Relaxed point defects in CdCa3O4 (I4/mmm)

Each is one defect in a periodic cell, named by the atoms that it adds and removes. Nearby atoms may have rearranged, and its site needn't be the most stable one. Unless it was free, the lattice is the bulk crystal's, which may come from another functional.

One O vacancy (Ca24Cd8O31, charge +2), loosely relaxed in r2SCAN:
63
Lattice="-9.5452 0 0 0 -9.5452 0 -4.7726 -4.7726 9.5162" pbc="T T T"
O -7.188 -7.157 2.324
O -2.353 -7.156 2.323
O -7.165 -2.384 2.347
O -2.375 -2.384 2.346
O -9.543 -9.503 2.354
Ca -7.164 -9.539 2.377
O -4.771 -9.532 2.352
Ca -2.379 -9.538 2.378
Ca -4.77 -7.155 2.402
O -9.544 -4.807 2.353
Ca -7.165 -4.775 2.377
O -4.771 -4.778 2.352
Ca -2.38 -4.775 2.376
Ca -9.542 -2.382 2.389
Ca -4.77 -2.382 2.371
Ca -9.543 -7.153 2.533
Ca -4.771 -9.532 4.73
Ca -4.772 -4.781 4.73
Cd -7.165 -2.383 4.725
O -4.77 -2.383 4.73
Cd -2.376 -2.383 4.723
O -9.544 -11.929 4.755
Ca -9.544 -9.552 4.777
O -7.157 -9.543 4.754
O -2.385 -9.543 4.755
Cd -11.939 -7.157 4.784
O -9.545 -7.156 4.776
Cd -7.15 -7.157 4.782
O -4.772 -7.156 4.753
Ca -9.544 -4.758 4.777
O -7.157 -4.77 4.755
O -2.385 -4.77 4.754
Ca -4.772 -11.929 6.973
Ca -9.546 -11.93 7.105
Ca -11.935 -9.548 7.133
Ca -7.151 -9.548 7.133
Ca -9.547 -7.156 7.137
Ca -4.774 -7.156 7.12
Ca -11.936 -4.766 7.131
Ca -7.151 -4.766 7.133
O -11.963 -11.93 7.185
O -7.127 -11.93 7.184
O -9.543 -9.553 7.156
O -4.77 -9.58 7.156
O -11.941 -7.157 7.163
O -7.151 -7.157 7.161
O -9.544 -4.761 7.155
O -4.771 -4.732 7.152
O -12.012 -14.272 9.513
O -7.078 -14.272 9.513
Ca -11.791 -11.928 9.512
O -9.544 -11.931 9.512
Ca -7.297 -11.926 9.512
O -12.006 -9.582 9.513
O -7.081 -9.582 9.513
Cd -9.545 -9.513 9.511
Cd -4.77 -9.409 9.512
Ca -11.923 -7.156 9.513
O -9.544 -7.155 9.513
Ca -7.164 -7.154 9.512
O -4.771 -7.155 9.512
Cd -4.773 -4.901 9.512
Cd -9.544 -4.799 9.512

One O vacancy (Ca24Cd8O31, charge +1, atomic moments summing to 0.4 μB), loosely relaxed in r2SCAN:
63
Lattice="-9.5452 0 0 0 -9.5452 0 -4.7726 -4.7726 9.5162" pbc="T T T"
O -7.172 -7.155 2.34
O -2.369 -7.155 2.34
O -9.544 -9.527 2.386
Ca -7.164 -9.539 2.375
O -4.771 -9.536 2.379
Ca -2.379 -9.539 2.376
Ca -4.771 -7.155 2.393
O -9.545 -4.787 2.388
Ca -7.164 -4.772 2.375
O -4.771 -4.775 2.379
Ca -2.38 -4.772 2.376
Ca -9.543 -2.383 2.38
O -7.161 -2.383 2.352
Ca -4.77 -2.383 2.377
O -2.381 -2.382 2.352
Ca -9.544 -7.156 2.464
Ca -4.772 -9.534 4.744
Ca -4.772 -4.778 4.743
Cd -7.164 -2.383 4.733
Cd -2.377 -2.383 4.733
O -9.543 -11.929 4.757
Ca -9.544 -9.55 4.763
O -7.157 -9.543 4.754
O -2.385 -9.542 4.754
Cd -11.937 -7.156 4.773
O -9.544 -7.156 4.758
Cd -7.151 -7.156 4.773
O -4.773 -7.155 4.751
Ca -9.544 -4.761 4.765
O -7.158 -4.77 4.754
O -2.385 -4.77 4.754
O -4.771 -2.383 4.752
Ca -4.771 -11.93 7.046
Ca -9.545 -11.929 7.114
O -4.771 -9.559 7.121
Ca -11.935 -9.544 7.134
O -9.543 -9.549 7.128
Ca -7.151 -9.544 7.134
Ca -9.546 -7.157 7.133
Ca -4.773 -7.158 7.129
Ca -11.935 -4.766 7.134
O -9.544 -4.765 7.128
Ca -7.151 -4.766 7.134
O -4.77 -4.754 7.119
O -11.947 -11.929 7.167
O -7.143 -11.929 7.167
O -11.935 -7.155 7.155
O -7.155 -7.156 7.155
O -11.954 -14.296 9.512
O -7.134 -14.298 9.513
Ca -11.843 -11.93 9.512
O -9.544 -11.929 9.512
Ca -7.245 -11.928 9.511
O -11.953 -9.56 9.513
O -7.134 -9.561 9.514
Cd -9.546 -9.519 9.511
Cd -4.77 -9.511 9.511
Ca -11.931 -7.155 9.512
O -9.544 -7.155 9.513
Ca -7.157 -7.157 9.512
O -4.772 -7.156 9.512
Cd -9.542 -4.792 9.511
Cd -4.772 -4.801 9.511

One Ca vacancy (Ca23Cd8O32, charge -2), loosely relaxed in r2SCAN:
63
Lattice="-9.5452 0 0 0 -9.5452 0 -4.7726 -4.7726 9.5162" pbc="T T T"
Ca -7.158 -7.155 -0.001
O -4.772 -7.175 0.016
O -7.179 -4.768 0.015
Cd -4.774 -4.77 0.046
O -2.368 -4.769 0.016
O -4.774 -2.364 0.015
O -9.547 -9.543 2.192
Ca -7.223 -9.542 2.436
O -4.774 -9.544 2.388
Ca -2.325 -9.54 2.437
Ca -9.546 -7.219 2.437
O -7.162 -7.158 2.357
Ca -4.773 -7.178 2.392
O -2.384 -7.156 2.353
O -9.545 -4.771 2.388
Ca -7.18 -4.769 2.392
O -4.771 -4.77 2.392
Ca -2.364 -4.766 2.393
O -7.16 -2.38 2.354
Ca -4.771 -2.363 2.393
O -2.383 -2.378 2.354
Ca -9.544 -2.322 2.438
Cd -11.868 -11.864 4.757
Cd -7.224 -11.863 4.755
O -7.043 -9.542 4.755
Ca -4.773 -9.543 4.756
O -2.503 -9.542 4.756
Cd -11.867 -7.22 4.755
Cd -7.223 -7.219 4.756
O -4.772 -7.142 4.756
O -9.546 -7.04 4.755
Ca -9.546 -4.77 4.755
O -7.145 -4.769 4.756
Ca -4.774 -4.77 4.757
O -2.402 -4.767 4.758
O -9.545 -2.5 4.757
O -4.772 -2.398 4.757
Ca -9.547 -11.859 7.076
Ca -4.775 -11.904 7.121
Ca -11.866 -9.547 7.075
Ca -7.219 -9.545 7.074
O -4.77 -9.54 7.123
Ca -9.545 -7.212 7.075
Ca -4.774 -7.175 7.121
Ca -11.909 -4.773 7.122
O -9.545 -4.764 7.123
Ca -7.179 -4.772 7.12
O -4.772 -4.767 7.121
O -11.93 -11.93 7.159
O -7.163 -11.928 7.155
O -11.929 -7.162 7.155
O -7.162 -7.161 7.157
O -9.542 -9.536 7.321
Cd -9.544 -14.314 9.514
Ca -7.159 -11.929 9.512
O -4.772 -11.909 9.497
Cd -4.773 -9.542 9.513
Ca -11.933 -7.155 9.513
Ca -7.159 -7.156 9.514
O -4.773 -7.175 9.498
O -11.912 -4.769 9.497
O -7.178 -4.77 9.497
Cd -4.772 -4.769 9.468

One interstitial O atom (Ca24Cd8O33, charge -2), loosely relaxed in r2SCAN:
65
Lattice="-9.5452 0 0 0 -9.5452 0 -4.7726 -4.7726 9.5162" pbc="T T T"
O -7.226 -9.495 0.01
O -2.365 -9.538 0.014
Cd -4.767 -9.439 0.017
O -9.492 -7.229 0.01
Ca -7.169 -7.172 0.012
Cd -9.436 -4.769 0.019
O -9.534 -2.367 0.013
Cd -0.013 -0.016 0.026
O -3.7 -3.706 1.047
Ca -7.15 -9.557 2.375
O -9.524 -9.527 2.431
O -4.768 -9.539 2.422
Ca -2.378 -9.537 2.388
Ca -9.553 -7.153 2.375
O -7.189 -7.192 2.352
Ca -4.788 -7.162 2.429
O -2.392 -7.159 2.36
O -9.536 -4.771 2.423
Ca -7.16 -4.791 2.43
Ca -2.429 -4.767 2.354
Ca -9.532 -2.381 2.388
O -7.155 -2.395 2.359
Ca -4.763 -2.43 2.351
O -2.243 -2.247 2.559
O -4.992 -4.996 2.739
Ca -4.757 -9.571 4.738
Ca -9.535 -9.539 4.744
O -7.15 -9.547 4.739
O -9.547 -7.153 4.739
Cd -7.154 -7.156 4.749
Ca -9.567 -4.761 4.74
Cd -7.139 -2.408 4.748
Cd -11.929 -11.931 4.788
O -9.495 -11.914 4.773
O -4.78 -11.946 4.795
O -11.911 -9.498 4.773
O -4.786 -7.212 4.817
Cd -2.405 -7.143 4.75
O -11.943 -4.784 4.794
O -7.209 -4.79 4.818
Ca -4.792 -4.794 4.857
O -4.702 -9.558 7.033
O -9.554 -4.706 7.035
O -7.156 -11.97 7.132
Ca -9.528 -11.934 7.104
Ca -7.114 -9.564 7.111
Ca -11.93 -9.529 7.104
O -9.539 -9.542 7.094
O -11.966 -7.158 7.134
O -7.173 -7.176 7.135
Ca -9.562 -7.117 7.114
O -11.923 -11.925 7.154
Ca -4.777 -11.925 7.163
Ca -4.788 -7.185 7.16
Ca -11.921 -4.779 7.162
Ca -7.181 -4.791 7.161
O -4.782 -4.786 7.17
O -6.763 -9.756 9.288
O -9.751 -6.767 9.293
Cd -9.63 -9.634 9.395
O -9.542 -11.935 9.503
Ca -7.114 -11.934 9.512
O -11.932 -9.546 9.503
Ca -7.188 -7.192 9.509
Ca -11.932 -7.117 9.511

One interstitial O atom (Ca24Cd8O33, charge -1, atomic moments summing to 0.9 μB), loosely relaxed in r2SCAN:
65
Lattice="-9.5452 0 0 0 -9.5452 0 -4.7726 -4.7726 9.5162" pbc="T T T"
O -7.188 -9.513 0.007
O -2.366 -9.539 0.018
O -9.511 -7.192 0.007
Ca -7.172 -7.174 0.004
O -9.536 -2.368 0.018
Cd -0.015 -0.017 0.027
Ca -2.497 -2.501 0.061
O -3.996 -4.005 1.237
O -9.524 -9.526 2.411
Ca -7.149 -9.54 2.373
O -4.765 -9.517 2.417
Ca -2.374 -9.531 2.371
Ca -9.534 -7.15 2.373
O -7.16 -7.165 2.353
Ca -4.765 -7.155 2.403
O -2.377 -7.146 2.361
O -9.514 -4.767 2.418
Ca -7.156 -4.77 2.403
Ca -2.356 -4.786 2.408
Ca -9.525 -2.375 2.37
O -7.142 -2.382 2.361
Ca -4.779 -2.36 2.407
O -2.295 -2.3 2.454
O -4.935 -4.933 2.782
O -9.515 -11.918 4.749
O -11.915 -9.517 4.749
Ca -9.532 -9.535 4.717
O -7.148 -9.54 4.736
Ca -4.761 -9.54 4.74
O -9.538 -7.151 4.737
Ca -9.537 -4.764 4.742
Cd -11.923 -11.925 4.757
O -4.768 -11.924 4.795
O -4.775 -7.182 4.808
Cd -7.142 -7.145 4.757
Cd -2.397 -7.145 4.758
O -11.921 -4.771 4.796
O -7.179 -4.778 4.808
Cd -7.142 -2.4 4.757
Ca -4.773 -4.776 4.911
O -4.723 -9.552 7.048
O -9.538 -9.542 7.024
O -9.545 -4.728 7.05
Ca -9.527 -11.959 7.077
O -11.916 -11.917 7.15
O -7.154 -11.943 7.145
Ca -11.953 -9.528 7.076
Ca -7.105 -9.549 7.1
O -11.942 -7.155 7.145
Ca -9.547 -7.11 7.101
Ca -4.769 -11.922 7.161
O -7.171 -7.173 7.162
Ca -4.791 -7.175 7.186
Ca -11.916 -4.769 7.161
Ca -7.168 -4.792 7.186
O -4.769 -4.775 7.19
Cd -9.684 -9.686 9.201
O -6.861 -9.624 9.352
O -9.622 -6.866 9.353
Cd -9.53 -14.241 9.515
O -9.541 -11.946 9.489
Ca -7.123 -11.904 9.514
Cd -14.238 -9.534 9.514
O -11.944 -9.544 9.489
Ca -11.902 -7.126 9.514

One interstitial Ca atom (Ca25Cd8O32, charge +2), relaxed in r2SCAN:
65
Lattice="-9.5452 0 0 0 -9.5452 0 -4.7726 -4.7726 9.5162" pbc="T T T"
O -7.146 -9.55 0.025
Cd -9.498 -9.502 0.011
Cd -4.767 -9.545 0.004
O -9.547 -7.151 0.024
Ca -7.243 -7.246 0.035
O -4.764 -7.229 0.013
Ca -2.367 -7.147 0.005
Cd -9.542 -4.771 0.003
O -7.231 -4.768 0.013
Ca -7.145 -2.37 0.005
Ca -3.754 -3.764 1.014
O -2.461 -2.464 2.259
O -9.564 -9.568 2.376
Ca -7.191 -9.516 2.391
O -4.787 -9.496 2.431
Ca -2.398 -9.541 2.375
Ca -9.513 -7.195 2.391
O -7.151 -7.153 2.372
O -2.369 -7.174 2.39
Ca -4.77 -7.144 2.416
O -9.492 -4.792 2.432
Ca -7.141 -4.772 2.417
Ca -9.539 -2.402 2.376
O -7.172 -2.371 2.39
O -4.785 -4.79 2.536
Ca -2.157 -4.941 2.66
Ca -4.937 -2.162 2.655
Ca -9.549 -9.552 4.711
O -2.403 -9.581 4.722
O -7.162 -9.547 4.748
O -9.545 -7.164 4.749
O -9.579 -2.406 4.723
Cd -11.933 -11.936 4.804
Cd -7.193 -11.916 4.799
O -4.753 -11.894 4.846
Ca -4.798 -9.474 4.797
Cd -11.912 -7.197 4.8
Cd -7.144 -7.147 4.757
O -4.742 -7.137 4.778
O -11.89 -4.757 4.849
Ca -9.47 -4.801 4.799
Ca -4.757 -4.76 4.826
O -7.133 -4.745 4.778
Ca -9.529 -12.03 7.028
Ca -12.029 -9.534 7.026
O -9.545 -9.547 7.005
Ca -7.141 -9.533 7.114
O -4.779 -9.519 7.118
Ca -9.529 -7.144 7.115
O -7.128 -7.132 7.125
Ca -4.721 -7.135 7.116
O -9.517 -4.78 7.121
Ca -7.133 -4.725 7.116
O -11.895 -11.9 7.212
O -7.172 -11.911 7.154
Ca -4.773 -11.911 7.174
O -11.907 -7.177 7.155
Ca -11.909 -4.778 7.175
O -4.755 -4.758 7.169
Cd -10.008 -10.005 9.012
Ca -6.903 -6.905 9.349
O -7.142 -14.254 9.512
O -7.045 -9.572 9.468
O -14.251 -7.142 9.511
O -9.568 -7.054 9.47

One interstitial Ca atom (Ca25Cd8O32, charge +1, atomic moments summing to 0.7 μB), loosely relaxed in r2SCAN:
65
Lattice="-9.5452 0 0 0 -9.5452 0 -4.7726 -4.7726 9.5162" pbc="T T T"
Cd -9.5 -9.503 0.01
Cd -4.766 -9.539 0
Ca -7.25 -7.253 0.022
O -0.017 -7.176 0.022
Ca -2.389 -7.127 0.003
Cd -9.536 -4.77 0
Ca -7.124 -2.393 0.004
O -7.172 -0.02 0.023
Ca -3.774 -3.779 0.992
O -2.44 -2.441 2.285
O -9.557 -9.562 2.383
Ca -7.179 -9.517 2.382
Ca -2.399 -9.525 2.371
Ca -9.514 -7.183 2.382
O -7.149 -7.151 2.366
O -2.373 -7.152 2.384
Ca -4.771 -7.12 2.401
Ca -7.116 -4.774 2.401
Ca -9.523 -2.402 2.371
O -7.15 -2.375 2.384
O -4.785 -9.481 2.468
O -9.476 -4.788 2.467
O -4.741 -4.746 2.612
Ca -2.153 -4.907 2.66
Ca -4.904 -2.156 2.658
Ca -9.554 -9.556 4.69
O -2.413 -9.57 4.711
O -7.166 -9.543 4.747
O -9.541 -7.169 4.748
O -9.568 -2.416 4.711
Cd -11.929 -11.932 4.794
Cd -7.188 -11.916 4.798
Ca -4.806 -9.465 4.798
Cd -11.913 -7.191 4.798
Cd -7.146 -7.149 4.762
O -4.748 -7.13 4.783
Ca -9.463 -4.809 4.799
O -7.127 -4.752 4.783
Ca -4.751 -4.754 4.846
O -4.759 -11.885 4.856
O -11.881 -4.764 4.857
O -9.587 -9.591 6.919
Ca -9.541 -12.035 7.022
Ca -12.033 -9.545 7.022
Ca -7.17 -9.536 7.13
O -4.8 -9.52 7.089
Ca -9.532 -7.173 7.131
O -7.135 -7.14 7.146
Ca -4.726 -7.143 7.128
O -9.516 -4.802 7.09
Ca -7.141 -4.73 7.127
O -11.914 -11.919 7.192
O -7.179 -11.912 7.157
Ca -4.783 -11.909 7.178
O -11.908 -7.183 7.159
Ca -11.906 -4.787 7.179
O -4.759 -4.762 7.16
Cd -10.021 -10.023 9.006
Ca -6.899 -6.902 9.381
O -7.108 -14.242 9.514
O -9.57 -12.107 9.494
O -12.105 -9.574 9.494
O -6.959 -9.532 9.509
O -14.239 -7.11 9.514
O -9.528 -6.962 9.51

One interstitial Cd atom (Ca24Cd9O32, charge +2), loosely relaxed in r2SCAN:
65
Lattice="-9.5452 0 0 0 -9.5452 0 -4.7726 -4.7726 9.5162" pbc="T T T"
O -7.141 -9.554 0.029
Cd -9.506 -9.509 0.016
Cd -4.757 -9.533 0.014
O -2.364 -9.479 0.005
Ca -7.254 -7.257 0.046
O -4.76 -7.249 0.026
O -9.551 -7.143 0.03
Ca -2.368 -7.14 0.015
Cd -9.528 -4.759 0.015
O -7.244 -4.764 0.026
O -9.474 -2.366 0.004
Ca -7.135 -2.372 0.015
Cd -3.891 -3.893 0.899
O -2.483 -2.485 2.236
O -9.558 -9.56 2.373
Ca -7.177 -9.519 2.394
O -4.778 -9.481 2.435
Ca -2.394 -9.535 2.378
Ca -9.517 -7.178 2.395
O -2.368 -7.155 2.397
O -7.143 -7.146 2.376
Ca -4.759 -7.135 2.421
O -9.478 -4.781 2.435
Ca -7.132 -4.762 2.421
Ca -9.53 -2.396 2.377
O -7.15 -2.37 2.396
Ca -2.171 -4.875 2.638
O -4.763 -4.767 2.588
Ca -4.87 -2.173 2.643
O -2.404 -9.575 4.718
Ca -9.545 -9.549 4.7
O -7.157 -9.548 4.748
O -9.545 -7.161 4.749
O -9.572 -2.408 4.718
Cd -11.927 -11.93 4.806
Cd -7.172 -11.916 4.796
Ca -4.801 -9.473 4.791
Cd -11.914 -7.175 4.796
Cd -7.144 -7.147 4.761
O -4.743 -7.131 4.785
Ca -9.47 -4.805 4.79
O -7.128 -4.745 4.785
O -4.743 -11.889 4.859
Ca -4.751 -4.753 4.859
O -11.886 -4.745 4.856
Ca -9.511 -12.05 7.008
O -9.547 -9.551 6.971
Ca -12.045 -9.514 7.009
Ca -7.15 -9.524 7.112
O -4.788 -9.515 7.122
Ca -9.524 -7.155 7.112
O -7.129 -7.131 7.13
Ca -4.732 -7.131 7.135
O -9.51 -4.792 7.121
Ca -7.125 -4.732 7.135
O -11.878 -11.882 7.222
O -7.168 -11.909 7.16
Ca -4.771 -11.906 7.184
O -11.907 -7.171 7.159
Ca -11.9 -4.774 7.181
O -4.746 -4.751 7.182
Cd -10.076 -10.079 8.933
Ca -6.933 -6.939 9.395
O -7.026 -9.556 9.47
O -9.552 -7.029 9.47

One interstitial Cd atom (Ca24Cd9O32, charge +1, atomic moments summing to 0.7 μB), loosely relaxed in r2SCAN:
65
Lattice="-9.5452 0 0 0 -9.5452 0 -4.7726 -4.7726 9.5162" pbc="T T T"
Cd -9.511 -9.515 0.019
Cd -4.754 -9.516 0.016
O -2.335 -9.467 0.004
Ca -7.272 -7.275 0.047
O -0.02 -7.169 0.03
Ca -2.384 -7.118 0.015
Cd -9.512 -4.757 0.016
O -2.145 -4.743 0.005
Ca -7.115 -2.388 0.016
O -9.464 -2.339 0.005
O -4.741 -2.148 0.004
O -7.166 -0.023 0.03
Cd -3.955 -3.957 0.837
O -2.456 -2.458 2.27
O -9.55 -9.554 2.381
Ca -7.161 -9.523 2.39
Ca -2.395 -9.518 2.367
Ca -9.521 -7.165 2.39
O -7.141 -7.143 2.375
Ca -4.758 -7.109 2.415
O -2.371 -7.136 2.388
Ca -7.106 -4.76 2.414
Ca -9.515 -2.398 2.368
O -7.134 -2.374 2.388
O -4.775 -9.467 2.465
O -9.463 -4.778 2.465
Ca -2.175 -4.84 2.628
Ca -4.838 -2.179 2.629
O -4.723 -4.725 2.674
Ca -9.549 -9.551 4.679
O -2.411 -9.567 4.701
O -9.565 -2.414 4.701
Cd -11.927 -11.93 4.792
Cd -7.163 -11.915 4.789
O -7.165 -9.54 4.752
Ca -4.809 -9.469 4.789
Cd -11.911 -7.166 4.789
O -9.537 -7.168 4.752
Cd -7.141 -7.144 4.772
O -4.744 -7.126 4.794
Ca -9.466 -4.813 4.788
O -7.123 -4.748 4.794
O -4.747 -11.879 4.863
O -11.876 -4.751 4.863
Ca -4.742 -4.746 4.88
O -9.585 -9.589 6.898
Ca -9.522 -12.058 6.988
Ca -12.055 -9.526 6.988
Ca -7.169 -9.528 7.133
O -4.803 -9.516 7.093
Ca -9.524 -7.172 7.133
Ca -4.737 -7.138 7.148
O -9.513 -4.805 7.092
Ca -7.135 -4.741 7.147
O -11.895 -11.9 7.216
O -7.176 -11.909 7.164
Ca -4.78 -11.901 7.187
O -11.904 -7.181 7.164
O -7.136 -7.141 7.156
Ca -11.898 -4.785 7.187
O -4.75 -4.752 7.177
Cd -10.109 -10.114 8.898
Ca -6.942 -6.945 9.437
O -9.565 -12.097 9.507
O -12.093 -9.569 9.507

O in place of one Ca atom (Ca23Cd8O33, charge +2), loosely relaxed in r2SCAN:
64
Lattice="-9.5452 0 0 0 -9.5452 0 -4.7726 -4.7726 9.5162" pbc="T T T"
Ca -7.158 -7.163 0.021
O -4.776 -7.191 0.01
Cd -9.543 -4.766 0.003
O -7.183 -4.771 0.026
Ca -7.154 -2.371 0.016
O -4.766 -2.338 0.002
Cd -4.757 -4.763 0.115
O -9.532 -9.538 2.009
Ca -2.332 -9.543 2.297
O -4.761 -4.769 2.325
Ca -7.186 -9.538 2.434
O -4.714 -9.542 2.413
Ca -9.547 -7.198 2.413
O -7.161 -7.157 2.399
Ca -4.762 -7.194 2.388
O -2.376 -7.174 2.366
O -9.549 -4.751 2.401
Ca -7.194 -4.763 2.395
Ca -2.346 -4.771 2.358
O -7.163 -2.371 2.39
O -2.378 -2.368 2.387
Ca -9.547 -2.325 2.395
Ca -4.769 -2.344 2.385
O -10.258 -9.75 4.744
O -9.628 -7.047 4.75
Cd -7.189 -11.857 4.751
O -11.626 -9.615 4.76
O -6.993 -9.532 4.751
Ca -4.771 -9.54 4.752
Cd -7.22 -7.221 4.752
O -4.668 -7.16 4.755
Cd -11.909 -7.05 4.753
Ca -9.517 -4.762 4.753
O -7.145 -4.756 4.752
Ca -4.806 -4.776 4.752
O -2.406 -4.776 4.752
Cd -2.428 -2.53 4.752
O -9.625 -2.388 4.752
O -4.716 -2.386 4.754
O -11.93 -11.912 7.119
Ca -9.555 -11.867 7.112
O -7.17 -11.914 7.114
Ca -4.775 -11.891 7.123
Ca -7.192 -9.535 7.067
O -4.722 -9.542 7.095
O -11.927 -7.172 7.138
Ca -9.553 -7.197 7.088
O -7.164 -7.156 7.104
Ca -4.768 -7.193 7.121
Ca -11.889 -4.771 7.145
O -9.546 -4.75 7.098
Ca -7.192 -4.763 7.11
Ca -11.884 -9.54 7.216
O -4.762 -4.768 7.176
O -9.543 -9.532 7.493
Cd -4.756 -4.763 9.387
O -11.883 -14.309 9.512
Ca -7.154 -11.915 9.49
O -4.763 -11.889 9.498
O -7.116 -9.532 9.511
Ca -7.157 -7.163 9.483
O -4.773 -7.183 9.501
Cd -9.539 -4.764 9.498
O -7.187 -4.773 9.48

O in place of one Ca atom (Ca23Cd8O33, charge -2), loosely relaxed in r2SCAN:
64
Lattice="-9.5452 0 0 0 -9.5452 0 -4.7726 -4.7726 9.5162" pbc="T T T"
Cd -4.753 -9.541 0.001
O -4.76 -7.183 0.013
O -2.349 -4.77 0.005
O -4.762 -2.358 0.015
Cd -4.763 -4.775 0.064
O -9.524 -9.531 2.138
O -7.146 -7.159 2.349
O -2.363 -7.146 2.337
Ca -2.348 -4.774 2.34
O -2.384 -2.402 2.335
O -4.769 -9.552 2.401
Ca -7.226 -9.543 2.412
Ca -9.529 -7.219 2.42
Ca -4.751 -7.189 2.391
O -9.535 -4.772 2.384
Ca -7.173 -4.771 2.375
O -4.76 -4.773 2.398
O -7.144 -2.385 2.352
Ca -4.76 -2.361 2.374
Ca -2.286 -9.552 2.471
Ca -9.543 -2.301 2.466
Cd -7.214 -11.874 4.749
O -11.067 -10.045 4.742
Ca -4.89 -9.549 4.749
Ca -4.799 -4.779 4.75
O -9.459 -2.58 4.749
Cd -11.907 -2.53 4.749
O -4.736 -11.929 4.756
O -7.099 -9.548 4.752
O -2.714 -9.137 4.761
Cd -7.222 -7.222 4.751
O -4.795 -7.133 4.754
Cd -11.833 -6.995 4.752
O -9.528 -7.045 4.751
Ca -9.485 -4.793 4.751
O -7.118 -4.787 4.753
O -2.397 -4.763 4.753
Ca -9.546 -11.845 7.034
Ca -11.825 -9.549 7.04
O -7.147 -11.93 7.15
Ca -4.765 -11.906 7.137
O -4.765 -9.551 7.102
Ca -7.222 -9.543 7.092
Ca -9.532 -7.218 7.082
Ca -4.752 -7.188 7.115
O -9.534 -4.769 7.116
Ca -7.173 -4.771 7.132
O -4.76 -4.771 7.103
O -11.933 -11.944 7.164
O -7.147 -7.157 7.155
O -11.911 -7.143 7.169
Ca -11.892 -4.772 7.166
O -9.52 -9.531 7.364
Cd -4.761 -4.774 9.438
Ca -11.914 -11.922 9.511
Ca -7.152 -11.935 9.507
O -4.76 -11.902 9.491
Cd -14.301 -9.54 9.499
O -11.939 -9.541 9.511
Ca -11.925 -7.16 9.513
Ca -7.145 -7.151 9.509
O -4.762 -7.182 9.492
O -11.89 -4.769 9.5
O -7.166 -4.77 9.51

O in place of one Ca atom (Ca23Cd8O33, charge -4), loosely relaxed in r2SCAN:
64
Lattice="-9.5452 0 0 0 -9.5452 0 -4.7726 -4.7726 9.5162" pbc="T T T"
Cd -9.524 -9.469 0.024
Cd -4.823 -9.487 0.032
Cd -9.529 -4.841 0.026
Cd -4.831 -4.833 0.04
O -0.058 -2.386 0.018
Ca -7.228 -2.405 0.138
O -4.79 -2.391 0.121
Ca -2.377 -2.386 0.059
O -6.71 -7.231 1.819
O -9.604 -9.678 2.295
Ca -2.335 -9.516 2.328
Ca -4.689 -7.164 2.251
O -2.459 -7.158 2.269
Ca -2.335 -4.801 2.332
O -9.615 -4.61 2.307
O -2.434 -2.385 2.342
O -4.747 -9.55 2.38
Ca -7.321 -9.247 2.376
Ca -7.409 -5.256 2.419
O -4.768 -4.784 2.379
Ca -9.527 -2.376 2.434
Ca -4.85 -2.39 2.395
O -7.177 -2.284 2.401
O -8.542 -7.075 3.595
Ca -9.525 -9.044 4.54
Cd -2.595 -7.159 4.539
Ca -9.548 -5.243 4.586
O -9.55 -11.877 4.731
Ca -4.797 -9.577 4.698
O -2.441 -9.564 4.676
Ca -4.807 -4.737 4.693
O -2.443 -4.745 4.678
Cd -11.857 -2.381 4.684
Cd -7.243 -2.382 4.684
O -4.78 -2.383 4.709
O -7.142 -9.56 4.787
O -4.795 -7.154 4.758
O -7.145 -4.715 4.783
Cd -7.01 -7.169 4.962
O -10.298 -7.167 5.443
O -11.906 -11.934 7.007
Ca -9.521 -11.923 7.009
Ca -4.748 -11.928 7.012
O -4.775 -9.529 7.048
Ca -11.882 -9.435 7.036
Ca -11.892 -4.888 7.039
O -4.778 -4.783 7.049
O -7.128 -11.927 7.118
Ca -7.179 -9.577 7.129
O -9.522 -4.775 7.149
Ca -7.178 -4.735 7.124
O -9.521 -9.536 7.178
O -7.167 -7.157 7.235
Ca -4.764 -7.157 7.223
O -12.089 -7.165 7.445
Ca -9.571 -7.159 7.389
Ca -11.938 -11.945 9.302
O -9.405 -11.934 9.35
O -4.739 -11.929 9.256
O -11.945 -4.786 9.435
Ca -7.037 -11.93 9.511
O -11.958 -9.565 9.466
O -7.155 -9.539 9.484
O -7.162 -4.777 9.479

O in place of one Ca atom (Ca23Cd8O33, charge -1, atomic moments summing to 0.9 μB), loosely relaxed in r2SCAN:
64
Lattice="-9.5452 0 0 0 -9.5452 0 -4.7726 -4.7726 9.5162" pbc="T T T"
O -4.762 -7.181 0.009
O -2.354 -4.767 0.003
O -4.761 -2.361 0.014
Cd -4.761 -4.772 0.072
O -9.53 -9.532 2.132
Ca -2.351 -4.774 2.341
Ca -7.221 -9.546 2.41
O -4.76 -9.546 2.405
Ca -2.298 -9.545 2.406
Ca -9.532 -7.212 2.417
O -7.149 -7.162 2.361
Ca -4.757 -7.181 2.385
O -2.369 -7.151 2.35
O -9.539 -4.769 2.384
Ca -7.176 -4.776 2.375
O -4.762 -4.768 2.388
O -7.145 -2.387 2.366
Ca -4.759 -2.356 2.377
O -2.378 -2.388 2.362
Ca -9.536 -2.312 2.438
Cd -7.219 -11.877 4.749
Cd -11.858 -6.994 4.749
O -9.499 -2.567 4.749
O -4.705 -11.927 4.754
O -11.016 -10.017 4.761
Ca -4.884 -9.554 4.752
O -7.087 -9.549 4.75
O -2.662 -9.188 4.755
Cd -7.232 -7.222 4.75
O -9.552 -7.053 4.751
O -4.763 -7.143 4.752
Ca -9.487 -4.802 4.75
O -7.125 -4.772 4.753
Ca -4.797 -4.775 4.753
O -2.395 -4.765 4.752
Cd -11.883 -2.539 4.751
O -11.927 -11.936 7.142
Ca -9.541 -11.858 7.062
O -7.15 -11.931 7.134
Ca -4.764 -11.904 7.132
Ca -11.846 -9.548 7.102
Ca -7.217 -9.544 7.093
O -4.76 -9.546 7.098
Ca -9.534 -7.211 7.085
O -7.15 -7.16 7.141
Ca -4.759 -7.183 7.121
O -9.537 -4.769 7.115
Ca -7.173 -4.774 7.131
O -4.761 -4.768 7.114
O -11.916 -7.153 7.15
Ca -11.896 -4.775 7.164
O -9.53 -9.535 7.373
Cd -4.761 -4.772 9.433
Ca -11.918 -11.925 9.514
Ca -7.15 -11.929 9.503
O -4.761 -11.903 9.492
Cd -14.305 -9.541 9.501
O -11.941 -9.541 9.514
Ca -11.924 -7.153 9.514
Ca -7.147 -7.153 9.505
O -4.764 -7.18 9.496
O -11.897 -4.766 9.5
Cd -9.533 -4.771 9.514
O -7.169 -4.768 9.509
